Relaxed crystal structures

Cs3PtGe4 (Pmmn), relaxed in r2SCAN+rVV10:
{"group": "Pmmn", "origin": 1, "cell": {"a": 13.349, "b": 7.322, "c": 5.668}, "sites": [["Pt", "2a", 0, 0, 0.8011], ["Ge", "4f", 0.1108, 0, 0.1479], ["Ge", "4e", 0, 0.1862, 0.4288], ["Cs", "2b", 0, 0.5, 0.9288], ["Cs", "4f", 0.2734, 0, 0.6426]]}

Cs3NiGe4 (Pmmn), relaxed in r2SCAN+rVV10:
{"group": "Pmmn", "origin": 1, "cell": {"a": 13.401, "b": 7.345, "c": 5.496}, "sites": [["Ni", "2a", 0, 0, 0.7964], ["Ge", "4f", 0.1056, 0, 0.1334], ["Ge", "4e", 0, 0.1814, 0.4392], ["Cs", "2b", 0, 0.5, 0.936], ["Cs", "4f", 0.2739, 0, 0.6325]]}

CsRb2PtGe4 (Pmmn), relaxed in r2SCAN+rVV10:
{"group": "Pmmn", "origin": 1, "cell": {"a": 12.411, "b": 7.198, "c": 5.788}, "sites": [["Pt", "2a", 0, 0, 0.8125], ["Ge", "4f", 0.1181, 0, 0.1541], ["Ge", "4e", 0, 0.1837, 0.4379], ["Cs", "2b", 0, 0.5, 0.9277], ["Rb", "4f", 0.2713, 0, 0.6496]]}

Cs3PtGe4 (P42/mcm), relaxed in r2SCAN+rVV10:
{"group": "P4_2/mcm", "cell": {"a": 7.222, "c": 11.93}, "sites": [["Pt", "2a", 0, 0, 0], ["Ge", "8o", 0.1316, 0.1316, 0.1794], ["Cs", "4f", 0, 0.5, 0], ["Cs", "2d", 0.5, 0.5, 0.25]]}

K3PtGe4 (Pmmn), relaxed in r2SCAN+rVV10:
{"group": "Pmmn", "origin": 1, "cell": {"a": 12.096, "b": 6.628, "c": 5.727}, "sites": [["Pt", "2a", 0, 0, 0.8246], ["Ge", "4f", 0.1214, 0, 0.1683], ["Ge", "4e", 0, 0.2023, 0.4501], ["K", "2b", 0, 0.5, 0.936], ["K", "4f", 0.2663, 0, 0.6663]]}

K3PtGe4 (Pmmn), relaxed in r2SCAN:
{"group": "Pmmn", "origin": 1, "cell": {"a": 12.274, "b": 6.694, "c": 5.747}, "sites": [["Pt", "2a", 0, 0, 0.8247], ["Ge", "4f", 0.1196, 0, 0.1682], ["Ge", "4e", 0, 0.2004, 0.4504], ["K", "2b", 0, 0.5, 0.9359], ["K", "4f", 0.2654, 0, 0.6665]]}

K2NaPtGe4 (Pmmn), relaxed in r2SCAN+rVV10:
{"group": "Pmmn", "origin": 1, "cell": {"a": 12.917, "b": 5.516, "c": 5.912}, "sites": [["Pt", "2a", 0, 0, 0.8514], ["Ge", "4f", 0.1048, 0, 0.2063], ["Ge", "4e", 0, 0.254, 0.4988], ["Na", "2b", 0, 0.5, 0.0014], ["K", "4f", 0.2433, 0, 0.7084]]}

Rb2KPtGe4 (Pmmn), relaxed in r2SCAN+rVV10:
{"group": "Pmmn", "origin": 1, "cell": {"a": 12.903, "b": 6.664, "c": 5.719}, "sites": [["Pt", "2a", 0, 0, 0.8275], ["Ge", "4f", 0.1135, 0, 0.1723], ["Ge", "4e", 0, 0.2021, 0.4542], ["K", "2b", 0, 0.5, 0.9454], ["Rb", "4f", 0.2658, 0, 0.6705]]}

RbK2PtGe4 (Pmmn), relaxed in r2SCAN+rVV10:
{"group": "Pmmn", "origin": 1, "cell": {"a": 11.885, "b": 6.866, "c": 5.758}, "sites": [["Pt", "2a", 0, 0, 0.8191], ["Ge", "4f", 0.1236, 0, 0.1613], ["Ge", "4e", 0, 0.1936, 0.4443], ["Rb", "2b", 0, 0.5, 0.9307], ["K", "4f", 0.269, 0, 0.6577]]}
